Relaxed structures from a DFT study of these cases:
- a 2-atom Ni cluster on Al(111)
- a single Ni adatom on Al(111)
- a 3-atom Ni cluster on Al(111)
- a 4-atom Ni cluster on Al(111)
- a 5-atom Ni cluster on Al(111)
- a 6-atom Ni cluster on Al(111)

They can include metastable forms and reference structures, such as a clean host or a free molecule. Learned potentials proposed many of the starting structures, and made any amorphous part.

A slab (Al64Ni4, net moment 1 μB), relaxed in RPBE with the first 32 atoms held:
68
Lattice="11.4993 0 0 5.7497 9.9587 0 0 0 25.8846" pbc="T T F"
Al 1.437 0.83 2.038
Al 4.313 0.83 2.038
Al 7.187 0.83 2.038
Al 10.062 0.83 2.038
Al 2.875 3.319 2.038
Al 5.75 3.319 2.038
Al 8.624 3.319 2.038
Al 11.499 3.319 2.038
Al 4.313 5.809 2.038
Al 7.187 5.809 2.038
Al 10.062 5.809 2.038
Al 12.936 5.809 2.038
Al 5.75 8.298 2.038
Al 8.625 8.298 2.038
Al 11.499 8.298 2.038
Al 14.374 8.298 2.038
Al 2.875 1.66 4.385
Al 5.75 1.66 4.385
Al 8.625 1.66 4.385
Al 11.499 1.66 4.385
Al 4.313 4.15 4.385
Al 7.187 4.15 4.385
Al 10.062 4.15 4.385
Al 12.936 4.15 4.385
Al 5.75 6.639 4.385
Al 8.625 6.639 4.385
Al 11.499 6.639 4.385
Al 14.374 6.639 4.385
Al 7.187 9.129 4.385
Al 10.062 9.129 4.385
Al 12.936 9.129 4.385
Al 15.812 9.129 4.385
Al 10.076 2.574 6.647
Al 5.814 9.905 6.648
Al 14.294 9.929 6.647
Al 5.769 0.005 6.717
Al 4.336 2.485 6.679
Al 5.741 5.002 6.679
Al 8.618 5.025 6.692
Al 11.493 4.96 6.717
Al 14.358 4.961 6.679
Al 12.9 7.441 6.692
Al 7.173 7.484 6.717
Al 10.062 7.469 6.677
Al 8.667 9.941 6.692
Al 7.198 2.486 6.757
Al 12.928 2.481 6.756
Al 15.808 7.48 6.756
Al 10.06 0.831 8.657
Al 1.753 0.829 9.047
Al 2.924 3.305 9.028
Al 5.738 3.37 9.028
Al 8.469 3.593 9.047
Al 4.275 5.775 9.028
Al 10.054 5.841 9.034
Al 14.214 8.028 9.046
Al 8.657 8.29 9.035
Al 11.476 8.275 9.034
Al 4.531 0.842 9.071
Al 12.838 5.614 9.071
Al 7.068 5.994 9.072
Al 7.378 0.874 9.509
Al 11.442 3.131 9.51
Al 5.615 8.444 9.505
Ni 11.487 0.773 10.531
Ni 9.399 2.093 10.533
Ni 15.049 9.583 10.532
Ni 10.063 0.829 12.399

A slab (Al64Ni5), relaxed in r2SCAN+rVV10 with the first 32 atoms held:
69
Lattice="11.284 0 0 5.642 9.7722 0 0 0 25.4" pbc="T T F"
Al 1.41 0.814 2
Al 4.232 0.814 2
Al 7.052 0.814 2
Al 9.874 0.814 2
Al 2.821 3.257 2
Al 5.642 3.257 2
Al 8.463 3.257 2
Al 11.284 3.257 2
Al 4.232 5.7 2
Al 7.052 5.7 2
Al 9.874 5.7 2
Al 12.694 5.7 2
Al 5.642 8.143 2
Al 8.463 8.143 2
Al 11.284 8.143 2
Al 14.105 8.143 2
Al 2.821 1.629 4.303
Al 5.642 1.629 4.303
Al 8.463 1.629 4.303
Al 11.284 1.629 4.303
Al 4.232 4.072 4.303
Al 7.052 4.072 4.303
Al 9.874 4.072 4.303
Al 12.694 4.072 4.303
Al 5.642 6.515 4.303
Al 8.463 6.515 4.303
Al 11.284 6.515 4.303
Al 14.105 6.515 4.303
Al 7.052 8.958 4.303
Al 9.874 8.958 4.303
Al 12.694 8.958 4.303
Al 15.516 8.958 4.303
Al 6.99 7.371 6.441
Al 2.843 0.119 6.487
Al 8.559 4.788 6.519
Al 1.431 2.44 6.622
Al 9.918 2.371 6.605
Al 4.269 2.491 6.628
Al 2.829 4.891 6.609
Al 5.656 4.862 6.64
Al 11.301 4.856 6.631
Al 12.614 7.32 6.598
Al 15.442 7.298 6.601
Al 14.084 9.748 6.581
Al 7.053 2.435 6.65
Al 9.84 7.302 6.664
Al 5.669 9.764 6.661
Al 11.261 9.764 6.68
Al 7.326 5.904 8.537
Al 8.169 8.459 8.576
Al 7.092 0.779 8.94
Al 8.622 2.999 8.934
Al 11.434 3.09 8.942
Al 2.916 3.35 8.928
Al 12.646 5.689 8.918
Al 5.378 8.067 8.919
Al 13.862 8.123 8.893
Al 9.967 0.697 8.992
Al 4.451 1.147 9.029
Al 4.121 5.758 9.061
Al 9.971 5.37 9.158
Al 10.898 8.053 9.302
Al 5.9 3.638 9.389
Al 1.658 0.999 9.783
Ni 7.912 4.66 10.317
Ni 6.061 6.247 10.346
Ni 8.684 6.956 10.276
Ni 9.174 9.332 10.406
Ni 6.894 8.56 10.545

A slab (Al64Ni5, net moment 1.1 μB), relaxed in r2SCAN+rVV10 with the first 32 atoms held:
69
Lattice="11.284 0 0 5.642 9.7722 0 0 0 25.4" pbc="T T F"
Al 1.41 0.814 2
Al 4.232 0.814 2
Al 7.052 0.814 2
Al 9.874 0.814 2
Al 2.821 3.257 2
Al 5.642 3.257 2
Al 8.463 3.257 2
Al 11.284 3.257 2
Al 4.232 5.7 2
Al 7.052 5.7 2
Al 9.874 5.7 2
Al 12.694 5.7 2
Al 5.642 8.143 2
Al 8.463 8.143 2
Al 11.284 8.143 2
Al 14.105 8.143 2
Al 2.821 1.629 4.303
Al 5.642 1.629 4.303
Al 8.463 1.629 4.303
Al 11.284 1.629 4.303
Al 4.232 4.072 4.303
Al 7.052 4.072 4.303
Al 9.874 4.072 4.303
Al 12.694 4.072 4.303
Al 5.642 6.515 4.303
Al 8.463 6.515 4.303
Al 11.284 6.515 4.303
Al 14.105 6.515 4.303
Al 7.052 8.958 4.303
Al 9.874 8.958 4.303
Al 12.694 8.958 4.303
Al 15.516 8.958 4.303
Al 9.824 7.3 6.514
Al 12.737 7.308 6.518
Al 2.837 0.016 6.639
Al 8.447 0.015 6.648
Al 11.283 0.023 6.584
Al 5.646 0.055 6.555
Al 4.242 2.437 6.62
Al 7.047 2.427 6.629
Al 9.882 2.464 6.635
Al 12.685 2.464 6.627
Al 2.856 4.861 6.581
Al 5.648 4.88 6.585
Al 8.428 4.858 6.581
Al 11.287 4.869 6.6
Al 4.247 7.33 6.593
Al 7.04 7.335 6.599
Al 11.255 8.134 8.582
Al 9.738 5.599 8.82
Al 12.854 5.641 8.829
Al 1.39 0.887 8.916
Al 9.902 0.871 8.928
Al 2.876 3.249 8.925
Al 8.409 3.215 8.935
Al 5.652 3.268 8.921
Al 4.304 5.691 8.904
Al 7.019 5.699 8.917
Al 5.653 8.188 8.893
Al 8.327 8.213 8.945
Al 14.262 8.183 8.93
Al 7.077 0.795 9.113
Al 4.203 0.856 9.052
Al 11.294 3.318 9.15
Ni 9.951 7.348 10.303
Ni 12.587 7.415 10.293
Ni 11.302 5.356 10.498
Ni 11.216 9.403 10.502
Ni 11.27 7.528 12.116

A slab (Al64Ni5, net moment 1.1 μB), relaxed in r2SCAN+rVV10 with the first 32 atoms held:
69
Lattice="11.284 0 0 5.642 9.7722 0 0 0 25.4" pbc="T T F"
Al 1.41 0.814 2
Al 4.232 0.814 2
Al 7.052 0.814 2
Al 9.874 0.814 2
Al 2.821 3.257 2
Al 5.642 3.257 2
Al 8.463 3.257 2
Al 11.284 3.257 2
Al 4.232 5.7 2
Al 7.052 5.7 2
Al 9.874 5.7 2
Al 12.694 5.7 2
Al 5.642 8.143 2
Al 8.463 8.143 2
Al 11.284 8.143 2
Al 14.105 8.143 2
Al 2.821 1.629 4.303
Al 5.642 1.629 4.303
Al 8.463 1.629 4.303
Al 11.284 1.629 4.303
Al 4.232 4.072 4.303
Al 7.052 4.072 4.303
Al 9.874 4.072 4.303
Al 12.694 4.072 4.303
Al 5.642 6.515 4.303
Al 8.463 6.515 4.303
Al 11.284 6.515 4.303
Al 14.105 6.515 4.303
Al 7.052 8.958 4.303
Al 9.874 8.958 4.303
Al 12.694 8.958 4.303
Al 15.516 8.958 4.303
Al 11.285 0.054 6.527
Al 2.85 0 6.571
Al 5.644 0.001 6.559
Al 8.437 0 6.573
Al 4.243 2.455 6.558
Al 7.045 2.456 6.559
Al 9.875 2.476 6.624
Al 12.694 2.472 6.626
Al 2.827 4.882 6.603
Al 5.643 4.899 6.643
Al 8.457 4.887 6.606
Al 11.285 4.854 6.639
Al 7.102 7.295 6.563
Al 9.89 7.31 6.595
Al 12.68 7.309 6.596
Al 15.464 7.292 6.559
Al 5.631 8.167 8.619
Al 4.288 0.826 8.865
Al 7.007 0.824 8.869
Al 1.569 0.876 8.867
Al 9.721 0.891 8.864
Al 2.868 3.271 8.902
Al 5.645 3.26 8.892
Al 8.414 3.284 8.902
Al 12.682 5.648 8.924
Al 9.885 5.654 8.926
Al 11.288 8.128 8.883
Al 8.572 8.114 8.956
Al 14.004 8.102 8.962
Al 4.209 5.678 9.067
Al 7.068 5.701 9.087
Al 11.286 3.208 9.194
Ni 6.919 8.896 10.379
Ni 15.64 8.924 10.384
Ni 11.29 1.175 10.528
Ni 5.613 6.873 10.53
Ni 5.637 8.605 12.205

A slab (Al64Ni5), relaxed in r2SCAN+rVV10 with the first 32 atoms held:
69
Lattice="11.284 0 0 5.642 9.7722 0 0 0 25.4" pbc="T T F"
Al 1.41 0.814 2
Al 4.232 0.814 2
Al 7.052 0.814 2
Al 9.874 0.814 2
Al 2.821 3.257 2
Al 5.642 3.257 2
Al 8.463 3.257 2
Al 11.284 3.257 2
Al 4.232 5.7 2
Al 7.052 5.7 2
Al 9.874 5.7 2
Al 12.694 5.7 2
Al 5.642 8.143 2
Al 8.463 8.143 2
Al 11.284 8.143 2
Al 14.105 8.143 2
Al 2.821 1.629 4.303
Al 5.642 1.629 4.303
Al 8.463 1.629 4.303
Al 11.284 1.629 4.303
Al 4.232 4.072 4.303
Al 7.052 4.072 4.303
Al 9.874 4.072 4.303
Al 12.694 4.072 4.303
Al 5.642 6.515 4.303
Al 8.463 6.515 4.303
Al 11.284 6.515 4.303
Al 14.105 6.515 4.303
Al 7.052 8.958 4.303
Al 9.874 8.958 4.303
Al 12.694 8.958 4.303
Al 15.516 8.958 4.303
Al 15.498 7.416 6.342
Al 4.285 2.446 6.498
Al 14.044 4.849 6.482
Al 11.243 4.851 6.539
Al 7.129 7.303 6.541
Al 2.75 0.023 6.62
Al 5.629 0.016 6.581
Al 9.89 2.404 6.556
Al 7.049 2.501 6.596
Al 8.478 4.883 6.598
Al 9.898 7.361 6.612
Al 11.216 0.046 6.656
Al 8.419 0.053 6.667
Al 12.727 7.273 6.854
Al 1.565 2.534 7.121
Al 5.494 5.018 7.065
Ni 14.619 6.354 8.167
Ni 3.66 3.701 8.415
Ni 12.572 4.794 8.549
Al 5.466 7.754 8.553
Al 6.895 0.728 8.933
Al 3.87 1.186 8.87
Al 8.5 2.891 8.897
Al 10.355 5.821 8.918
Al 11.015 2.991 9.047
Al 10.804 8.521 8.991
Al 1.041 0.563 9.14
Al 7.601 5.469 9.103
Al 8.243 8.13 9.109
Al 5.864 3.211 9.185
Al 15.099 9.756 9.434
Ni 5.306 5.476 9.498
Al 13.068 7.507 9.675
Al 2.104 2.846 10.093
Ni 15.327 7.496 10.337
Al 3.086 5.252 10.352
Al 6.352 7.119 10.927

A slab (Al64Ni5), relaxed in RPBE with the first 32 atoms held:
69
Lattice="11.4993 0 0 5.7497 9.9587 0 0 0 25.8846" pbc="T T F"
Al 1.437 0.83 2.038
Al 4.313 0.83 2.038
Al 7.187 0.83 2.038
Al 10.062 0.83 2.038
Al 2.875 3.319 2.038
Al 5.75 3.319 2.038
Al 8.624 3.319 2.038
Al 11.499 3.319 2.038
Al 4.313 5.809 2.038
Al 7.187 5.809 2.038
Al 10.062 5.809 2.038
Al 12.936 5.809 2.038
Al 5.75 8.298 2.038
Al 8.625 8.298 2.038
Al 11.499 8.298 2.038
Al 14.374 8.298 2.038
Al 2.875 1.66 4.385
Al 5.75 1.66 4.385
Al 8.625 1.66 4.385
Al 11.499 1.66 4.385
Al 4.313 4.15 4.385
Al 7.187 4.15 4.385
Al 10.062 4.15 4.385
Al 12.936 4.15 4.385
Al 5.75 6.639 4.385
Al 8.625 6.639 4.385
Al 11.499 6.639 4.385
Al 14.374 6.639 4.385
Al 7.187 9.129 4.385
Al 10.062 9.129 4.385
Al 12.936 9.129 4.385
Al 15.812 9.129 4.385
Al 2.889 0.13 6.618
Al 8.725 4.882 6.643
Al 7.116 7.512 6.567
Al 10.104 2.418 6.716
Al 1.447 2.487 6.736
Al 2.891 4.975 6.72
Al 11.505 4.953 6.745
Al 15.747 7.428 6.726
Al 12.851 7.456 6.693
Al 14.356 9.929 6.677
Al 4.35 2.535 6.756
Al 7.182 2.484 6.762
Al 5.761 4.947 6.774
Al 10.029 7.448 6.792
Al 5.779 9.947 6.78
Al 11.464 9.953 6.789
Al 7.472 6.016 8.698
Al 8.31 8.626 8.742
Al 14.102 8.267 9.021
Al 10.164 0.701 9.126
Al 7.221 0.767 9.066
Al 8.767 3.011 9.097
Al 11.654 3.114 9.1
Al 2.953 3.408 9.085
Al 12.866 5.791 9.057
Al 5.446 8.215 9.12
Al 4.56 1.202 9.223
Al 4.16 5.858 9.251
Al 10.167 5.411 9.39
Al 11.076 8.156 9.489
Al 5.99 3.724 9.593
Al 1.714 1.032 10.008
Ni 8.049 4.711 10.507
Ni 6.141 6.349 10.535
Ni 8.852 7.069 10.466
Ni 9.374 9.513 10.599
Ni 7.026 8.741 10.754

A slab (Al64Ni5, net moment 0.4 μB), relaxed in RPBE with the first 32 atoms held:
69
Lattice="11.4993 0 0 5.7497 9.9587 0 0 0 25.8846" pbc="T T F"
Al 1.437 0.83 2.038
Al 4.313 0.83 2.038
Al 7.187 0.83 2.038
Al 10.062 0.83 2.038
Al 2.875 3.319 2.038
Al 5.75 3.319 2.038
Al 8.624 3.319 2.038
Al 11.499 3.319 2.038
Al 4.313 5.809 2.038
Al 7.187 5.809 2.038
Al 10.062 5.809 2.038
Al 12.936 5.809 2.038
Al 5.75 8.298 2.038
Al 8.625 8.298 2.038
Al 11.499 8.298 2.038
Al 14.374 8.298 2.038
Al 2.875 1.66 4.385
Al 5.75 1.66 4.385
Al 8.625 1.66 4.385
Al 11.499 1.66 4.385
Al 4.313 4.15 4.385
Al 7.187 4.15 4.385
Al 10.062 4.15 4.385
Al 12.936 4.15 4.385
Al 5.75 6.639 4.385
Al 8.625 6.639 4.385
Al 11.499 6.639 4.385
Al 14.374 6.639 4.385
Al 7.187 9.129 4.385
Al 10.062 9.129 4.385
Al 12.936 9.129 4.385
Al 15.812 9.129 4.385
Al 10.011 7.437 6.628
Al 12.984 7.443 6.632
Al 11.5 0.036 6.683
Al 5.751 0.061 6.675
Al 4.32 2.482 6.717
Al 7.178 2.478 6.718
Al 10.069 2.516 6.734
Al 12.931 2.517 6.734
Al 2.909 4.961 6.684
Al 5.75 4.973 6.673
Al 8.59 4.954 6.684
Al 11.5 4.962 6.735
Al 4.328 7.479 6.687
Al 7.172 7.476 6.688
Al 2.897 0.02 6.75
Al 8.601 0.022 6.754
Al 11.484 8.287 8.732
Al 5.75 3.292 9.043
Al 9.876 5.713 9.001
Al 13.127 5.723 9.005
Al 4.386 5.776 9.03
Al 7.117 5.779 9.033
Al 5.748 8.342 9.012
Al 1.406 0.907 9.059
Al 10.087 0.908 9.063
Al 2.936 3.279 9.059
Al 8.559 3.275 9.06
Al 8.451 8.359 9.065
Al 14.547 8.351 9.063
Al 4.278 0.839 9.247
Al 7.217 0.82 9.278
Al 11.502 3.405 9.329
Ni 10.113 7.534 10.472
Ni 12.867 7.557 10.463
Ni 11.502 5.486 10.685
Ni 11.471 9.569 10.705
Ni 11.495 7.554 12.316

A slab (Al64Ni6), relaxed in r2SCAN+rVV10 with the first 32 atoms held:
70
Lattice="11.284 0 0 5.642 9.7722 0 0 0 25.4" pbc="T T F"
Al 1.41 0.814 2
Al 4.232 0.814 2
Al 7.052 0.814 2
Al 9.874 0.814 2
Al 2.821 3.257 2
Al 5.642 3.257 2
Al 8.463 3.257 2
Al 11.284 3.257 2
Al 4.232 5.7 2
Al 7.052 5.7 2
Al 9.874 5.7 2
Al 12.694 5.7 2
Al 5.642 8.143 2
Al 8.463 8.143 2
Al 11.284 8.143 2
Al 14.105 8.143 2
Al 2.821 1.629 4.303
Al 5.642 1.629 4.303
Al 8.463 1.629 4.303
Al 11.284 1.629 4.303
Al 4.232 4.072 4.303
Al 7.052 4.072 4.303
Al 9.874 4.072 4.303
Al 12.694 4.072 4.303
Al 5.642 6.515 4.303
Al 8.463 6.515 4.303
Al 11.284 6.515 4.303
Al 14.105 6.515 4.303
Al 7.052 8.958 4.303
Al 9.874 8.958 4.303
Al 12.694 8.958 4.303
Al 15.516 8.958 4.303
Al 4.21 2.404 6.52
Al 5.592 4.935 6.465
Al 8.526 4.871 6.507
Al 8.434 0.025 6.613
Al 11.271 0.016 6.582
Al 1.408 2.429 6.574
Al 7.07 2.408 6.559
Al 9.899 2.421 6.591
Al 12.699 7.313 6.624
Al 7.087 7.39 6.562
Al 15.508 7.357 6.633
Al 8.464 9.747 6.645
Al 2.844 4.897 6.669
Al 11.333 4.875 6.659
Al 9.866 7.304 6.705
Al 11.264 9.759 6.7
Al 5.621 3.36 8.599
Al 6.994 5.653 8.556
Al 8.643 3.367 8.818
Al 1.32 0.755 8.902
Al 2.86 2.917 8.869
Al 11.396 3.193 8.925
Al 14.009 8.303 8.905
Al 5.505 8.389 8.92
Al 9.737 0.932 8.973
Al 11.32 8.026 8.986
Al 4.054 0.445 9.091
Al 10.111 5.634 9.061
Al 12.903 5.615 9.135
Al 6.778 0.831 9.215
Al 4.344 6.069 9.159
Al 8.414 7.828 9.387
Ni 4.714 2.326 10.337
Ni 7.12 2.816 10.383
Ni 3.352 4.459 10.4
Ni 8.196 5.122 10.367
Ni 6.449 6.899 10.355
Ni 5.731 4.669 10.522

A slab (Al64Ni6), relaxed in r2SCAN+rVV10 with the first 32 atoms held:
70
Lattice="11.284 0 0 5.642 9.7722 0 0 0 25.4" pbc="T T F"
Al 1.41 0.814 2
Al 4.232 0.814 2
Al 7.052 0.814 2
Al 9.874 0.814 2
Al 2.821 3.257 2
Al 5.642 3.257 2
Al 8.463 3.257 2
Al 11.284 3.257 2
Al 4.232 5.7 2
Al 7.052 5.7 2
Al 9.874 5.7 2
Al 12.694 5.7 2
Al 5.642 8.143 2
Al 8.463 8.143 2
Al 11.284 8.143 2
Al 14.105 8.143 2
Al 2.821 1.629 4.303
Al 5.642 1.629 4.303
Al 8.463 1.629 4.303
Al 11.284 1.629 4.303
Al 4.232 4.072 4.303
Al 7.052 4.072 4.303
Al 9.874 4.072 4.303
Al 12.694 4.072 4.303
Al 5.642 6.515 4.303
Al 8.463 6.515 4.303
Al 11.284 6.515 4.303
Al 14.105 6.515 4.303
Al 7.052 8.958 4.303
Al 9.874 8.958 4.303
Al 12.694 8.958 4.303
Al 15.516 8.958 4.303
Al 2.864 4.837 6.485
Al 12.672 7.39 6.546
Al 15.504 7.372 6.517
Al 0.013 0.024 6.567
Al 8.448 0.03 6.586
Al 1.426 2.439 6.648
Al 7.032 2.441 6.611
Al 9.864 2.434 6.582
Al 5.709 4.841 6.552
Al 8.512 4.864 6.639
Al 11.264 4.868 6.581
Al 7.077 7.3 6.631
Al 8.463 9.731 6.635
Al 11.259 9.767 6.626
Al 4.215 2.446 6.699
Al 9.886 7.292 6.759
Al 4.327 5.732 8.62
Al 12.871 5.694 8.587
Al 5.512 8.272 8.8
Al 1.381 0.731 8.931
Al 9.788 0.833 8.893
Al 6.974 0.879 8.901
Al 11.186 3.073 8.922
Al 8.43 3.203 8.915
Al 14.037 8.302 8.908
Al 4.169 0.786 8.957
Al 7.241 5.584 8.951
Al 5.543 3.222 9.135
Al 8.49 8.084 9.122
Al 11.281 8.192 9.107
Al 2.637 3.129 9.259
Al 10.11 5.607 9.251
Ni 12.042 4.615 10.355
Ni 12.889 6.987 10.434
Ni 4.159 7.196 10.445
Ni 6.675 7.245 10.416
Ni 3.1 5.06 10.459
Ni 5.501 5.142 10.481

A slab (Al64Ni6, net moment 0.6 μB), relaxed in r2SCAN+rVV10 with the first 32 atoms held:
70
Lattice="11.284 0 0 5.642 9.7722 0 0 0 25.4" pbc="T T F"
Al 1.41 0.814 2
Al 4.232 0.814 2
Al 7.052 0.814 2
Al 9.874 0.814 2
Al 2.821 3.257 2
Al 5.642 3.257 2
Al 8.463 3.257 2
Al 11.284 3.257 2
Al 4.232 5.7 2
Al 7.052 5.7 2
Al 9.874 5.7 2
Al 12.694 5.7 2
Al 5.642 8.143 2
Al 8.463 8.143 2
Al 11.284 8.143 2
Al 14.105 8.143 2
Al 2.821 1.629 4.303
Al 5.642 1.629 4.303
Al 8.463 1.629 4.303
Al 11.284 1.629 4.303
Al 4.232 4.072 4.303
Al 7.052 4.072 4.303
Al 9.874 4.072 4.303
Al 12.694 4.072 4.303
Al 5.642 6.515 4.303
Al 8.463 6.515 4.303
Al 11.284 6.515 4.303
Al 14.105 6.515 4.303
Al 7.052 8.958 4.303
Al 9.874 8.958 4.303
Al 12.694 8.958 4.303
Al 15.516 8.958 4.303
Al 2.873 4.839 6.474
Al 11.201 4.843 6.509
Al 12.69 7.317 6.545
Al 0.027 0.028 6.601
Al 2.858 0.014 6.58
Al 5.667 0.02 6.615
Al 7.097 2.426 6.624
Al 1.466 2.471 6.632
Al 9.881 2.458 6.571
Al 5.718 4.864 6.577
Al 9.814 7.294 6.569
Al 15.506 7.345 6.612
Al 14.13 9.763 6.642
Al 4.266 2.421 6.707
Al 8.451 4.928 6.664
Al 7.001 7.334 6.664
Al 12.609 5.428 8.555
Al 4.289 5.454 8.702
Al 11.104 8.074 8.739
Al 1.626 0.917 8.909
Al 10.081 1.072 8.894
Al 5.819 3.23 8.929
Al 8.404 8.226 8.879
Al 11.313 3.292 8.963
Al 8.524 3.456 8.951
Al 7.419 0.942 9.094
Al 13.861 7.661 9.074
Al 5.631 8.482 9.07
Al 4.599 0.766 9.228
Al 2.963 3.192 9.244
Al 9.836 5.772 9.23
Al 6.877 5.929 9.23
Ni 14.801 9.286 10.279
Ni 13.984 5.361 10.363
Ni 11.86 6.615 10.355
Ni 4.568 6.972 10.368
Ni 12.298 9.04 10.425
Ni 13.777 7.46 11.45

A slab (Al64Ni6, net moment 0.6 μB), relaxed in r2SCAN+rVV10 with the first 32 atoms held:
70
Lattice="11.284 0 0 5.642 9.7722 0 0 0 25.4" pbc="T T F"
Al 1.41 0.814 2
Al 4.232 0.814 2
Al 7.052 0.814 2
Al 9.874 0.814 2
Al 2.821 3.257 2
Al 5.642 3.257 2
Al 8.463 3.257 2
Al 11.284 3.257 2
Al 4.232 5.7 2
Al 7.052 5.7 2
Al 9.874 5.7 2
Al 12.694 5.7 2
Al 5.642 8.143 2
Al 8.463 8.143 2
Al 11.284 8.143 2
Al 14.105 8.143 2
Al 2.821 1.629 4.303
Al 5.642 1.629 4.303
Al 8.463 1.629 4.303
Al 11.284 1.629 4.303
Al 4.232 4.072 4.303
Al 7.052 4.072 4.303
Al 9.874 4.072 4.303
Al 12.694 4.072 4.303
Al 5.642 6.515 4.303
Al 8.463 6.515 4.303
Al 11.284 6.515 4.303
Al 14.105 6.515 4.303
Al 7.052 8.958 4.303
Al 9.874 8.958 4.303
Al 12.694 8.958 4.303
Al 15.516 8.958 4.303
Al 11.297 0.072 6.474
Al 4.242 7.333 6.547
Al 7.133 7.278 6.51
Al 2.768 0.033 6.633
Al 5.604 0.008 6.605
Al 4.198 2.468 6.579
Al 9.855 2.522 6.581
Al 5.699 4.854 6.572
Al 11.275 4.934 6.624
Al 14.074 4.899 6.624
Al 9.857 7.329 6.573
Al 12.69 7.357 6.649
Al 14.095 9.76 6.621
Al 7.071 2.398 6.66
Al 12.696 2.483 6.709
Al 8.434 4.856 6.663
Al 5.921 8.21 8.55
Al 10.061 0.995 8.71
Al 4.379 5.578 8.747
Al 4.046 0.94 8.904
Al 5.606 3.163 8.873
Al 11.233 3.426 8.927
Al 9.68 5.655 8.946
Al 10.965 8.191 8.896
Al 8.421 8.15 8.968
Al 6.777 0.639 9.073
Al 12.412 5.952 9.102
Al 14.649 8.178 9.078
Al 1.405 0.968 9.242
Al 8.364 3.012 9.22
Al 2.697 3.579 9.219
Al 7.012 5.638 9.21
Ni 12.774 8.177 10.286
Ni 8.613 0.467 10.378
Ni 14.241 6.141 10.437
Ni 5.277 6.969 10.351
Ni 16.588 9.433 10.363
Ni 14.872 8.205 11.46

A slab (Al64Ni6), relaxed in r2SCAN+rVV10 with the first 32 atoms held:
70
Lattice="11.284 0 0 5.642 9.7722 0 0 0 25.4" pbc="T T F"
Al 1.41 0.814 2
Al 4.232 0.814 2
Al 7.052 0.814 2
Al 9.874 0.814 2
Al 2.821 3.257 2
Al 5.642 3.257 2
Al 8.463 3.257 2
Al 11.284 3.257 2
Al 4.232 5.7 2
Al 7.052 5.7 2
Al 9.874 5.7 2
Al 12.694 5.7 2
Al 5.642 8.143 2
Al 8.463 8.143 2
Al 11.284 8.143 2
Al 14.105 8.143 2
Al 2.821 1.629 4.303
Al 5.642 1.629 4.303
Al 8.463 1.629 4.303
Al 11.284 1.629 4.303
Al 4.232 4.072 4.303
Al 7.052 4.072 4.303
Al 9.874 4.072 4.303
Al 12.694 4.072 4.303
Al 5.642 6.515 4.303
Al 8.463 6.515 4.303
Al 11.284 6.515 4.303
Al 14.105 6.515 4.303
Al 7.052 8.958 4.303
Al 9.874 8.958 4.303
Al 12.694 8.958 4.303
Al 15.516 8.958 4.303
Al 2.946 4.878 6.384
Al 12.644 7.334 6.351
Al 5.674 4.872 6.545
Al 4.331 7.375 6.534
Al 7.04 2.387 6.589
Al 4.273 2.462 6.606
Al 8.417 4.876 6.603
Al 11.178 4.936 6.616
Al 7.064 7.353 6.625
Al 9.77 7.387 6.594
Al 14.091 9.751 6.644
Al 0.059 0.032 6.739
Al 9.839 2.462 6.672
Al 12.686 2.587 6.738
Al 11.266 9.735 6.733
Al 2.837 0.099 6.853
Ni 4.211 5.713 8.279
Ni 11.384 6.875 8.262
Ni 5.771 3.284 8.497
Al 13.9 7.613 8.532
Al 13.04 5 8.571
Al 8.186 3.205 8.89
Al 6.65 5.594 8.952
Al 9.853 0.662 9.092
Al 10.006 8.716 9.145
Al 6.882 0.615 9.173
Al 1.417 1.202 9.179
Al 4.151 1.628 9.185
Al 10.887 3.257 9.237
Al 9.381 5.823 9.177
Al 7.326 8.22 9.254
Al 4.774 7.426 10.105
Al 4.334 4.265 10.173
Ni 11.5 5.317 10.245
Ni 14.147 8.936 10.314
Ni 14.021 6.048 10.422
Al 12.149 7.648 10.546
Al 13.097 3.66 10.875

A slab (Al64Ni6), relaxed in RPBE with the first 32 atoms held:
70
Lattice="11.4993 0 0 5.7497 9.9587 0 0 0 25.8846" pbc="T T F"
Al 1.437 0.83 2.038
Al 4.313 0.83 2.038
Al 7.187 0.83 2.038
Al 10.062 0.83 2.038
Al 2.875 3.319 2.038
Al 5.75 3.319 2.038
Al 8.624 3.319 2.038
Al 11.499 3.319 2.038
Al 4.313 5.809 2.038
Al 7.187 5.809 2.038
Al 10.062 5.809 2.038
Al 12.936 5.809 2.038
Al 5.75 8.298 2.038
Al 8.625 8.298 2.038
Al 11.499 8.298 2.038
Al 14.374 8.298 2.038
Al 2.875 1.66 4.385
Al 5.75 1.66 4.385
Al 8.625 1.66 4.385
Al 11.499 1.66 4.385
Al 4.313 4.15 4.385
Al 7.187 4.15 4.385
Al 10.062 4.15 4.385
Al 12.936 4.15 4.385
Al 5.75 6.639 4.385
Al 8.625 6.639 4.385
Al 11.499 6.639 4.385
Al 14.374 6.639 4.385
Al 7.187 9.129 4.385
Al 10.062 9.129 4.385
Al 12.936 9.129 4.385
Al 15.812 9.129 4.385
Al 8.708 5.026 6.537
Al 4.287 2.413 6.615
Al 10.124 2.463 6.64
Al 5.729 5.093 6.558
Al 12.955 7.426 6.612
Al 8.599 0.035 6.692
Al 1.507 2.521 6.698
Al 10.054 7.442 6.732
Al 11.503 9.955 6.748
Al 0.067 0.044 6.768
Al 2.931 5.004 6.765
Al 4.351 7.532 6.764
Al 8.658 9.94 6.782
Al 7.239 2.539 7.077
Al 11.557 4.969 7.101
Al 7.19 7.574 7.237
Al 7.22 5.321 8.75
Al 5.174 3.638 8.755
Al 9.502 3.934 8.909
Al 11.665 7.641 9.002
Al 14.159 8.274 8.963
Al 9.431 1.248 9.134
Al 11.825 2.704 9.154
Al 6.86 0.593 9.34
Al 16.619 8.92 9.278
Al 10.123 9.953 9.342
Al 13.434 5.349 9.412
Al 7.554 9.658 9.372
Al 2.883 2.247 9.463
Ni 7.479 2.879 9.623
Al 9.148 7.364 9.669
Al 4.55 6.337 9.87
Ni 6.789 7.342 9.91
Ni 5.146 2.042 10.416
Ni 3.71 4.202 10.534
Al 11.014 5.403 10.526
Ni 8.602 5.258 10.646
Ni 6.116 4.676 10.715
